Relaxed structures: Pnma Sb2S3(100) on I-42d MgGeP2(001)

3 cells of Sb2S3(100) on 4 of MgGeP2(001), with [010] along [100]; the film is strained by +2.4% and −0.2% in the plane and −0.5% along its normal. The learned potential PET-MAD placed the film on the substrate, for up to three pairs of terminations. DFT then relaxed up to 6 Å on each side of the interface, with the rest of the substrate held and the rest of the film rigid, and the same atoms of each slab alone.

The strained slab of Pnma Sb2S3(100) alone (72 S and 48 Sb atoms), relaxed in r2SCAN+rVV10:
120
Lattice="11.4915 0 0 0 11.4915 0 0 0 35.84" pbc="T T F"
S 0.176 5.222 7.089
S 4.006 5.222 7.088
S 7.837 5.221 7.087
Sb 2.091 3.53 7.76
Sb 5.922 3.532 7.764
Sb 9.752 3.531 7.763
S 2.091 8.116 7.824
S 5.921 8.115 7.823
S 9.752 8.116 7.824
S 0.176 1.665 8.845
S 4.007 1.664 8.845
S 7.837 1.664 8.845
Sb 0.176 6.96 8.974
Sb 4.006 6.959 8.974
Sb 7.836 6.959 8.973
Sb 2.092 10.854 9.737
Sb 5.922 10.853 9.735
Sb 9.754 10.854 9.737
S 2.091 4.4 10.031
S 5.92 4.402 10.035
S 9.753 4.402 10.033
S 0.177 9.521 10.757
S 4.008 9.521 10.757
S 7.838 9.52 10.755
Sb 0.172 2.646 11.095
Sb 4.002 2.645 11.095
Sb 7.833 2.646 11.095
S 2.09 0.844 11.745
S 5.922 0.843 11.742
S 9.751 0.844 11.743
S 0.184 6.648 12.759
S 4.015 6.648 12.759
S 7.845 6.648 12.759
Sb 2.103 8.412 13.396
Sb 5.934 8.412 13.396
Sb 9.764 8.412 13.396
S 2.096 3.822 13.669
S 5.927 3.822 13.669
S 9.757 3.822 13.669
S 0.188 10.199 14.49
S 4.019 10.199 14.49
S 7.849 10.199 14.49
Sb 0.181 5.104 14.741
Sb 4.012 5.104 14.741
Sb 7.842 5.104 14.741
Sb 2.105 1.05 15.426
Sb 5.935 1.05 15.426
Sb 9.766 1.05 15.426
S 2.096 7.445 15.664
S 5.926 7.445 15.664
S 9.757 7.445 15.664
S 0.191 2.312 16.507
S 4.022 2.312 16.507
S 7.852 2.312 16.507
Sb 0.185 9.244 16.766
Sb 4.015 9.244 16.766
Sb 7.846 9.244 16.766
S 2.098 11 17.415
S 5.928 11 17.415
S 9.758 11 17.415
S 0.186 5.254 18.452
S 4.016 5.254 18.452
S 7.847 5.254 18.452
Sb 2.097 3.494 19.106
Sb 5.928 3.494 19.106
Sb 9.758 3.494 19.106
S 2.103 8.064 19.358
S 5.934 8.064 19.358
S 9.764 8.064 19.358
S 0.18 1.694 20.188
S 4.011 1.694 20.188
S 7.841 1.694 20.188
Sb 0.187 6.794 20.436
Sb 4.018 6.794 20.436
Sb 7.848 6.794 20.436
Sb 2.096 10.845 21.11
Sb 5.926 10.845 21.11
Sb 9.757 10.845 21.11
S 2.102 4.467 21.372
S 5.933 4.467 21.372
S 9.763 4.467 21.372
S 0.179 9.581 22.18
S 4.01 9.581 22.18
S 7.84 9.581 22.18
Sb 0.183 2.669 22.449
Sb 4.014 2.669 22.449
Sb 7.844 2.669 22.449
S 2.101 0.902 23.089
S 5.932 0.902 23.089
S 9.762 0.902 23.089
S 0.181 6.585 24.095
S 4.012 6.585 24.095
S 7.842 6.585 24.095
Sb 2.097 8.379 24.756
Sb 5.928 8.379 24.756
Sb 9.758 8.379 24.756
S 2.098 3.769 25.108
S 5.928 3.769 25.108
S 9.759 3.769 25.108
S 0.187 10.119 25.812
S 4.018 10.119 25.812
S 7.848 10.119 25.812
Sb 0.183 5.131 26.116
Sb 4.014 5.131 26.116
Sb 7.844 5.131 26.116
Sb 2.098 1.22 26.874
Sb 5.929 1.22 26.874
Sb 9.759 1.22 26.874
S 2.1 7.374 26.996
S 5.93 7.374 26.996
S 9.761 7.374 26.996
S 0.183 2.349 28.044
S 4.013 2.349 28.044
S 7.844 2.349 28.044
Sb 0.184 9.258 28.09
Sb 4.014 9.258 28.09
Sb 7.845 9.258 28.09
S 2.1 10.942 28.755
S 5.93 10.942 28.755
S 9.761 10.942 28.755
